Relaxed structures: amorphous Nb57Ti28Ta15 oxide

A learned potential made each cell by melting and quenching, and DFT then relaxed it at 0 K.

A cell of the glass, with its volume free (Nb17O71Ta5Ti8), relaxed in r2SCAN+rVV10:
101
Lattice="11.0871 0 0 0 11.0871 0 0 0 11.0871" pbc="T T T"
Ti 1.484 9.596 0.001
O 6.118 9.973 0.234
O 6.206 5.254 0.275
O 0.686 5.757 0.316
Nb 8.018 9.361 0.383
Nb 4.795 6.641 0.474
O 9.31 5.97 0.697
O 9.926 2.276 0.8
O 3.233 10.479 0.889
O 6.67 7.499 1.083
O 4.337 2.051 1.26
Nb 5.673 3.542 1.329
Nb 10.881 7.176 1.262
O 9.443 8.468 1.343
Nb 7.722 5.914 1.546
O 1.481 1.729 1.631
O 3.737 7.547 1.617
O 4.293 4.854 1.671
O 1.305 8.635 1.716
O 7.397 4.035 2.07
Nb 3.078 1.027 2.194
Nb 10.782 2.169 2.34
O 10.501 0.29 2.744
O 7.754 10.178 2.657
Ta 2.886 8.908 2.9
O 0.066 6.596 2.995
O 4.785 9.239 2.999
O 0.311 3.8 3.148
O 4.826 0.571 3.299
O 8.147 6.469 3.282
O 2.395 10.654 3.344
O 5.367 3.235 3.355
O 9.162 2.237 3.494
Ti 8.948 0.284 3.666
Ti 4.247 4.898 3.684
O 2.509 5.421 3.758
O 5.415 6.215 3.761
Ta 6.177 10.179 3.785
O 2.923 2.237 3.91
O 7.144 1.038 4.109
Ti 0.752 5.259 4.132
O 2.524 8.121 4.491
Ti 7.766 2.892 4.664
O 6.678 8.573 4.666
Nb 4.857 1.824 4.76
Ta 7.094 6.693 4.883
O 7.217 4.655 5.15
O 10.075 5.096 5.303
O 9.464 10.675 5.277
O 4.29 4.08 5.467
O 0.527 1.149 5.639
O 5.592 10.872 5.592
Nb 1.934 2.268 5.768
O 1.248 4.035 5.801
O 6.227 2.543 5.89
O 0.969 6.585 5.938
O 8.778 2.354 5.996
O 3.657 1.353 6.101
O 8.402 7.224 6.163
O 5.783 6.335 6.343
Nb 2.002 8.122 6.447
O 1.188 9.787 6.434
Ti 10.633 10.784 6.656
Nb 5.657 4.37 6.827
Nb 10.853 5.182 6.912
O 3.868 8.111 6.865
O 7.65 9.629 7.175
Nb 6.321 10.757 7.351
O 10.112 9.227 7.586
O 1.979 2.268 7.69
O 10.189 3.641 7.771
O 7.358 4.126 7.803
Ta 8.501 2.661 7.902
Nb 8.813 7.948 7.911
O 7.12 1.192 8.032
O 4.877 3.048 7.977
O 10.007 6.463 8.117
Nb 5.155 7.298 8.073
O 10.014 0.792 8.159
O 1.685 7.555 8.246
O 6.958 7.368 8.33
O 4.743 5.533 8.353
O 5.265 9.66 8.481
O 1.238 4.983 8.618
Ti 1.659 3.219 9.14
Ti 4.671 2.435 9.636
O 4.405 0.625 9.657
O 8.719 2.407 9.752
Nb 1.532 6.475 9.812
O 2.754 9.283 9.847
O 8.445 8.596 9.868
O 0.442 2.322 10.029
Nb 10.069 1.12 10.136
O 4.936 7.866 10.083
O 3.148 3.253 10.152
Ta 4.503 9.979 10.33
O 3.199 6.143 10.452
O 0.482 8.051 10.554
O 0.354 10.855 10.638
O 6.081 2.83 10.695
O 8.786 10.996 11.081

A cell of the glass, with its volume free (Nb18O73Ta4Ti9), relaxed in r2SCAN+rVV10:
104
Lattice="11.0642 0 0 0 11.0642 0 0 0 11.0642" pbc="T T T"
Nb 9.252 4.532 0.143
O 2.498 7.039 0.063
O 1.882 9.361 0.328
Ta 2.207 0.336 0.416
O 9.367 0.957 0.411
O 9.956 8.562 0.44
Nb 5.891 6.877 0.584
Nb 0.843 7.628 0.577
O 4.929 8.679 0.621
Nb 8.96 10.217 0.654
O 10.842 5.996 0.795
O 5.41 2.903 0.923
O 1.278 2.022 1.012
O 10.519 3.388 1.132
O 3.996 0.723 1.445
O 7.382 9.817 1.545
Nb 5.591 10.548 1.698
O 8.713 5.111 1.802
O 4.447 6.01 1.762
O 6.766 7.095 2.244
O 1.693 11.015 2.281
Ti 1.002 3.33 2.397
O 3.088 3.472 2.385
O 9.868 10.276 2.438
Nb 4.532 2.334 2.479
O 0.604 7.676 2.527
O 1.415 5.181 2.593
Nb 10.361 5.88 2.738
O 6.138 0.815 2.854
Ti 3.265 5.539 3.018
O 4.586 9.554 2.975
O 9.15 7.167 3.212
O 5.834 3.21 3.573
O 10.461 4.095 3.635
O 1.199 2.253 3.775
O 2.866 7.196 3.944
Ti 1.726 0.47 3.992
O 8.529 1.068 3.972
O 3.639 1.161 4.049
Ta 7.368 7.474 4.019
Nb 9.396 10.441 4.22
O 7.833 9.28 4.304
Ti 4.066 8.653 4.41
Nb 7.061 2.106 4.518
Nb 1.01 8 4.523
O 2.115 9.531 4.456
O 3.877 4.88 4.589
O 0.032 6.206 4.633
O 5.55 7.64 4.597
O 10.503 8.885 4.772
O 11.06 0.29 4.908
O 7.782 6.183 5.346
O 7.977 3.406 5.41
Nb 11.059 4.446 5.548
O 5.995 1.215 5.734
O 4.383 9.926 5.776
Nb 4.09 0.693 5.917
O 2.131 0.608 5.986
O 1.686 4.559 6.126
O 10.616 2.607 6.206
O 9.051 10.641 6.34
Ti 3.766 4.549 6.381
O 3.756 2.731 6.463
O 5.714 4.454 6.522
O 1.158 7.558 6.467
Nb 0.31 0.894 6.849
Nb 7.442 4.871 6.754
O 9.856 4.876 6.96
O 4.364 6.754 6.966
O 6.965 8.703 7.219
O 0.426 10.186 7.656
Nb 8.246 9.875 7.787
O 3.959 0.664 7.891
O 1.451 1.985 7.948
Ti 9.7 3.105 7.994
Nb 0.635 8.39 8.019
O 7.957 3.51 8.11
O 6.962 6.21 8.072
Nb 5.551 7.47 8.075
O 9.558 8.284 8.104
O 9.944 1.289 8.203
O 6.924 0.135 8.264
O 3.353 4.349 8.35
Nb 3.202 2.527 8.559
O 2.377 8.527 8.717
O 5.017 9.303 8.884
O 5.302 2.28 9.241
Ta 5.344 0.211 9.253
O 10.429 3.405 9.703
O 0.181 7.52 9.73
O 4.71 7.03 9.785
O 8.583 9.823 9.822
O 9.115 5.883 9.894
Ti 9.153 7.718 9.913
O 2.868 1.936 10.269
Ta 3.519 8.62 10.271
O 3.614 10.604 10.295
O 0.646 0.388 10.366
Ti 6.221 3.405 10.489
O 7.383 7.61 10.662
O 6.171 5.176 10.778
Ti 10.824 1.926 10.876
O 7.97 3.18 10.861
O 6.083 0.21 10.97

A cell of the glass, with its volume free (Nb17O71Ta5Ti8), relaxed in r2SCAN+rVV10:
101
Lattice="11.0664 0 0 0 11.0664 0 0 0 11.0664" pbc="T T T"
O 4.504 3.189 0.14
Nb 6.652 10.884 0.065
O 9.962 4.684 0.202
O 6.805 1.905 0.254
O 10.109 8.459 0.387
Nb 0.635 9.5 0.633
Nb 8.241 5.767 0.675
O 6.746 6.794 0.713
O 1.733 4.794 0.912
O 10.708 0.077 1.146
Ta 6.053 3.376 1.295
Nb 0.637 1.606 1.473
O 4.409 7.967 1.452
O 6.842 10.823 1.936
O 1.734 9.29 2.047
O 2.328 1.071 2.098
O 7.543 4.468 2.114
O 9.155 6.557 2.074
O 4.67 4.451 2.309
Ta 2.9 5.015 2.403
O 11.006 2.753 2.712
O 6.507 2.307 2.832
O 4.272 10.191 2.94
Ti 4.276 8.341 3.194
O 0.712 5.803 3.423
O 3.073 6.635 3.447
Ta 2.531 10.698 3.425
Nb 7.48 0.481 3.617
O 2.253 3.76 3.579
O 10.725 8.18 3.643
Ti 7.979 3.478 3.699
O 8.78 1.857 3.838
O 0.546 10.985 3.766
O 5.872 8.081 3.937
O 9.497 4.607 4.006
Nb 9.533 6.602 3.976
O 8.722 10.19 3.988
Ti 0.414 4.068 4.069
O 2.653 8.837 4.27
Ta 1.404 7.328 4.605
Ti 10.475 9.922 4.587
O 7.977 7.012 4.746
O 2.939 0.369 5.103
O 6.518 0.613 5.141
O 6.937 3.817 5.104
O 10.721 6.588 5.546
O 0.739 8.882 5.688
O 0.396 4.154 5.839
Nb 6.327 7.841 5.81
O 4.234 4.329 6.049
O 2.058 6.362 6.109
O 4.482 7.694 6.156
O 6.362 9.585 6.314
O 10.293 10.635 6.303
O 4.793 1.866 6.591
Nb 5.94 3.765 6.709
O 6.084 5.857 6.749
Ti 3.884 6.015 6.7
Nb 3.206 0.942 6.907
O 1.754 2.12 6.9
Nb 6.325 0.312 7.197
O 7.775 7.703 7.244
O 7.073 2.184 7.302
Nb 0.098 5.504 7.292
Nb 0.375 9.672 7.434
O 9.434 5.6 7.494
O 2.117 10.235 7.668
O 8.095 10.886 7.746
O 0.189 7.689 7.84
O 4.575 10.728 7.854
O 7.408 4.32 8.131
Nb 7.569 6.249 8.325
O 0.104 3.714 8.429
O 3.603 5.79 8.393
O 0.004 0.711 8.562
Ti 1.116 2.199 8.637
O 5.173 3.523 8.647
O 2.884 1.277 8.911
Ti 9.281 0.234 9.035
O 10.222 9.486 9.043
O 6.33 0.876 9.21
O 6.072 6.702 9.303
O 8.846 2.1 9.369
Nb 7.129 2.684 9.381
O 0.427 5.88 9.371
O 2.247 3.719 9.552
Nb 3.443 10.552 9.679
Nb 3.916 4.373 9.812
Nb 10.625 7.631 9.75
O 3.903 8.693 9.765
O 8.784 6.632 9.911
O 1.237 8.104 10.435
Ti 0.482 4.384 10.566
O 1.786 10.613 10.606
O 8.46 10.85 10.591
O 6.338 9.124 10.68
O 7.042 4.261 10.776
Ta 5.1 7.566 10.795
O 4.599 0.044 10.947
O 0.58 2.421 10.855
O 4.108 5.877 10.998

A cell of the glass, with its volume free (Nb16O68Ta4Ti9), relaxed in r2SCAN+rVV10:
97
Lattice="10.981 0 0 0 10.981 0 0 0 10.981" pbc="T T T"
O 1.845 9.055 0.206
O 10.286 10.212 0.601
O 4.401 2.656 1.102
O 9.79 5.709 1.065
O 1.982 6.341 1.096
O 7.613 10.126 1.142
O 8.056 3.498 1.236
Nb 4.184 6.229 1.247
O 6.026 5.81 1.491
Nb 0.94 10.028 1.488
O 1.39 0.877 1.571
Ti 7.793 5.467 1.561
Nb 0.29 6.598 1.812
O 4.375 7.869 2.067
O 10.504 2.868 2.217
O 8.131 7.132 2.433
O 0.145 8.353 2.538
O 5.162 10.61 2.492
O 7.598 1.404 2.566
O 3.687 5.107 2.622
O 2.543 9.726 2.741
Nb 3.993 3.189 2.82
Ta 6.966 10.593 2.849
Nb 8.797 2.758 3.045
O 2.104 3.012 3.053
Nb 0.721 1.679 3.21
O 8.337 4.644 3.371
O 0.267 10.628 3.394
O 0.212 5.766 3.48
Nb 4.046 9.167 3.494
O 5.776 3.829 3.557
O 8.627 9.599 3.615
O 6.246 8.876 3.831
O 4.305 1.788 4.017
O 9.881 1.514 4.146
Nb 7.625 7.644 4.146
O 6.509 6.223 4.4
Nb 10.316 9.349 4.456
O 9.652 7.542 4.735
O 6.895 0.416 4.829
O 3.135 7.971 4.84
Nb 6.876 4.332 4.94
O 1.424 1.449 5.007
O 8.185 2.863 5
O 4.247 10.372 4.995
O 0.202 3.91 5.346
Nb 10.535 5.648 5.282
Ta 5.192 0.903 5.503
O 3.122 4.215 5.563
Ti 8.801 1.22 5.881
O 5.844 2.801 5.924
O 9.456 10.368 5.88
Ti 1.764 2.968 5.953
O 8.665 5.379 5.973
O 0.689 9.313 6.002
O 0.81 6.572 6.218
O 7.458 7.876 6.318
O 6.133 5.062 6.624
Ta 2.353 7.982 6.56
O 3.543 1.999 6.719
Ti 4.387 3.677 6.722
O 10.302 1.403 6.983
O 3.239 9.525 7.136
O 7.702 1.335 7.27
Nb 7.472 6.418 7.348
O 5.331 0.244 7.361
Nb 10.927 10.663 7.424
O 3.442 6.764 7.541
O 1.31 3.3 7.682
O 1.53 0.328 8.184
Nb 3.485 0.084 8.308
O 9.057 6.447 8.405
O 1.298 8.314 8.389
O 4.173 4.213 8.457
Ti 6.478 1.199 8.629
O 6.104 6.644 8.684
O 9.844 10.188 8.817
Ti 4.418 6.066 8.979
O 4.647 1.691 9.281
Ti 1.024 3.939 9.308
O 7.074 2.886 9.373
O 1.568 5.644 9.383
O 7.095 10.817 9.552
O 10.198 3.852 9.733
O 3.728 10.207 9.756
Nb 1.73 7.526 9.969
Ti 9.214 6.673 10.215
O 2.258 3.013 10.309
Ti 4.032 3.139 10.272
O 3.682 7.236 10.287
Nb 8.587 3.095 10.434
O 8.444 8.3 10.357
Ta 8.658 10.187 10.524
O 8.995 1.344 10.621
O 7.902 5.423 10.622
O 4.427 4.964 10.661
O 10.942 7.357 10.736

A cell of the glass, with its volume free (Nb17O71Ta5Ti8), relaxed in r2SCAN+rVV10:
101
Lattice="11.0965 0 0 0 11.0965 0 0 0 11.0965" pbc="T T T"
Nb 4.806 4.222 0.174
O 2.638 10.535 0.163
O 9.325 6.473 0.309
O 5.021 9.676 0.262
O 8.956 9.737 0.354
O 5.552 5.871 0.459
O 0.269 10.995 0.695
O 0.909 5.509 0.817
O 6.683 0.42 0.875
O 5.908 2.933 0.936
O 8.423 4.085 0.853
Ti 7.681 2.291 1.014
O 3.181 4.247 0.981
O 10.943 8.028 0.983
O 6.961 8.16 1.037
Ti 8.878 8.061 1.121
Nb 1.221 9.371 1.317
Nb 1.277 3.744 1.381
O 2.061 1.898 2.036
Nb 6.208 9.864 1.956
O 10.689 3.536 2.151
O 2.854 8.924 2.324
O 4.701 10.889 2.552
O 8.19 2.407 2.653
Ta 9.053 4.294 2.909
O 7.547 5.619 2.902
O 9.008 8.24 2.865
O 4.23 6.187 3.03
O 0.405 9.342 3.008
O 7.452 10.689 3.184
O 10.141 5.833 3.259
O 2.061 4.16 3.416
O 5.664 8.726 3.43
O 1.478 6.951 3.699
Nb 10.682 7.646 3.658
Nb 5.901 5.766 3.816
Nb 3.694 9.725 3.757
Nb 2.093 1.811 3.885
O 6.061 3.874 3.881
O 2.363 11.05 4.108
Nb 2.726 5.698 4.204
O 0.423 2.153 4.491
O 9.265 3.618 4.694
O 3.548 2.402 4.945
Nb 7.405 0.175 4.965
O 6.375 1.754 5.049
O 3.829 8.342 5.081
O 9.099 0.771 5.25
O 5.133 10.58 5.236
O 4.403 5.007 5.253
O 6.34 6.836 5.295
O 10.252 7.949 5.347
Ta 5.206 3.216 5.47
Ti 5.698 8.546 5.494
O 7.431 9.475 5.72
Nb 10.129 2.395 5.94
O 2.057 5.685 6.05
O 2.978 11.05 6.712
O 0.289 1.112 6.788
O 6.365 3.81 6.911
O 11.03 3.72 6.953
O 0.226 9.543 7.029
Ti 4.755 10.97 7.039
O 10.788 6.281 7.205
O 6.786 0.353 7.25
O 8.72 2.286 7.321
O 5.466 9.146 7.28
O 4.781 1.921 7.362
Nb 10.296 8.009 7.427
Nb 1.174 5.038 7.54
O 8.446 8.078 7.555
Ta 1.323 10.949 7.669
O 2.529 3.668 7.844
Nb 7.419 9.634 7.957
Nb 7.051 2.489 8.069
O 2.311 9.352 8.593
Ti 3.615 2.574 8.675
O 8.88 10.615 8.776
O 2.29 1.223 8.887
O 4.5 10.686 9.125
O 1.487 5.985 9.167
O 10.683 8.035 9.318
O 0.348 0.13 9.427
O 7.66 3.617 9.404
O 4.686 3.909 9.427
O 6.854 8.987 9.543
O 6.312 1.408 9.605
O 10.248 5.116 9.644
O 7.353 6.327 9.683
O 4.522 7.584 9.681
Ta 3.378 9.039 10.031
Ti 8.565 5.036 10.3
Ta 9.766 11.043 10.43
Nb 0.178 6.601 10.523
Ti 6.18 7.391 10.492
Nb 5.142 0.512 10.703
Ti 1.702 1.003 10.681
O 3.725 1.808 10.706
O 1.029 2.709 10.911
O 9.033 1.526 10.96
O 1.978 8.084 10.999

A cell of the glass, with its volume free (Nb18O71Ta4Ti8), relaxed in r2SCAN+rVV10:
101
Lattice="10.962 0 0 0 10.962 0 0 0 10.962" pbc="T T T"
O 5.56 3.919 0.357
O 8.471 7.323 0.439
O 8.346 4.549 0.459
Nb 9.718 5.97 0.506
O 1.195 5.276 0.645
Nb 2.479 6.726 0.788
O 6.307 9.177 0.924
Ti 6.289 0.2 1.008
O 1.026 0.731 0.974
Nb 2.309 3.638 1.152
Ta 7.126 3.333 1.292
O 4.056 7.803 1.326
O 3.604 2.274 1.498
O 10.722 7.393 1.472
O 7.963 10.92 1.816
O 3.515 4.91 2.081
O 6.103 1.784 2.202
O 10.086 4.986 2.213
O 4.928 10.609 2.236
O 8.674 2.592 2.374
O 1.059 3.134 2.354
O 1.529 9.436 2.454
Nb 5.208 8.588 2.553
O 6.421 4.482 2.729
O 1.942 6.965 2.741
Ta 1.036 0.263 2.774
O 6.965 7.652 2.824
Ti 4.342 1.468 2.968
O 10.252 10.035 2.958
Nb 0.251 8.143 3.082
Nb 10.195 3.502 3.23
Nb 8.856 0.391 3.35
O 2.674 0.829 3.395
O 10.527 1.471 3.492
Nb 4.816 4.852 3.555
O 4.654 6.787 3.579
O 3.562 9.042 3.883
O 9.526 7.615 4.001
O 4.265 3.046 4.103
Ta 7.784 8.184 4.424
O 5.946 9.164 4.425
Nb 2.881 7.316 4.606
O 8.307 9.978 4.552
O 9.16 4.183 4.661
O 0.629 4.007 4.765
O 4.84 0.571 4.868
O 8.124 1.483 4.856
O 3.049 5.367 4.945
O 1.116 7.835 4.887
O 0.8 10.9 5.075
O 5.805 4.986 5.324
Ti 4.494 9.636 5.458
O 2.273 2.01 5.843
Nb 2.229 3.956 5.964
O 7.112 7.395 6.048
Ti 10.244 4.348 6.131
O 3.948 7.857 6.07
Nb 4.181 1.574 6.313
O 6.127 2.299 6.376
Nb 8.282 1.884 6.638
O 10.196 2.522 6.607
Nb 0.537 0.681 6.676
O 4.006 3.574 6.837
O 9.661 5.975 6.752
O 3.435 10.717 6.775
Nb 6.073 4.173 6.926
O 9.528 0.341 7.039
O 7.991 3.815 7.044
O 5.631 9.53 7.094
O 1.058 4.547 7.177
O 9.268 8.814 7.363
Nb 6.18 7.642 7.677
O 0.729 10.129 7.799
O 0.836 7.343 7.864
O 5.47 5.861 7.981
Ta 9.913 7.199 8.134
O 4.705 1.158 8.176
O 1.422 1.667 8.158
O 7.545 1.129 8.284
O 3.215 8.681 8.384
O 7.721 7.33 8.68
Nb 4.352 10.144 8.686
Nb 9.455 10.171 8.813
O 5.846 3.521 8.886
Ti 1.461 8.689 8.872
Ti 6.203 1.739 9.329
O 5.553 8.655 9.299
O 10.073 5.937 9.639
O 10.463 8.717 9.572
O 10.435 0.598 9.734
O 2.673 10.733 9.721
O 7.985 9.763 9.829
Nb 1.335 1.098 9.952
Ti 5.214 5.15 10.032
O 5.388 0.188 10.242
O 1.884 2.843 10.427
O 3.53 5.614 10.489
O 6.128 6.522 10.645
O 1.819 7.963 10.597
Ti 7.073 8.138 10.554
O 7.164 1.815 10.935
